Relaxed structures: NaIrSe2

In NaIrSe2, every Na atom was replaced by Li or Rb. Each began in the structure of NaIrSe2, and the atoms and the lattice relaxed within its symmetry.

NaIrSe2 (P-3m1), relaxed in PBEsol (VASP):
{"group": "P-3m1", "cell": {"a": 3.818, "c": 6.467}, "sites": [["Ir", "1b", 0, 0, 0.5], ["Na", "1a", 0, 0, 0], ["Se", "2d", "1/3", "2/3", 0.3149]]}

NaIrSe2 (P-3m1), relaxed in rSCAN (GPAW):
{"group": "P-3m1", "cell": {"a": 3.814, "c": 6.518}, "sites": [["Ir", "1b", 0, 0, 0.5], ["Na", "1a", 0, 0, 0], ["Se", "2d", "1/3", "2/3", 0.3113]]}

NaIrSe2 (P-3m1), relaxed in LDA (SIESTA):
{"group": "P-3m1", "cell": {"a": 3.803, "c": 6.356}, "sites": [["Ir", "1b", 0, 0, 0.5], ["Na", "1a", 0, 0, 0], ["Se", "2d", "1/3", "2/3", 0.3067]]}

RbIrSe2 (P-3m1), relaxed in PBEsol (VASP):
{"group": "P-3m1", "cell": {"a": 3.872, "c": 7.376}, "sites": [["Ir", "1b", 0, 0, 0.5], ["Rb", "1a", 0, 0, 0], ["Se", "2d", "1/3", "2/3", 0.3422]]}

RbIrSe2 (P-3m1), relaxed in rSCAN (GPAW):
{"group": "P-3m1", "cell": {"a": 3.874, "c": 7.502}, "sites": [["Ir", "1b", 0, 0, 0.5], ["Rb", "1a", 0, 0, 0], ["Se", "2d", "1/3", "2/3", 0.3406]]}

RbIrSe2 (P-3m1), relaxed in LDA (SIESTA):
{"group": "P-3m1", "cell": {"a": 3.861, "c": 7.269}, "sites": [["Ir", "1b", 0, 0, 0.5], ["Rb", "1a", 0, 0, 0], ["Se", "2d", "1/3", "2/3", 0.3362]]}
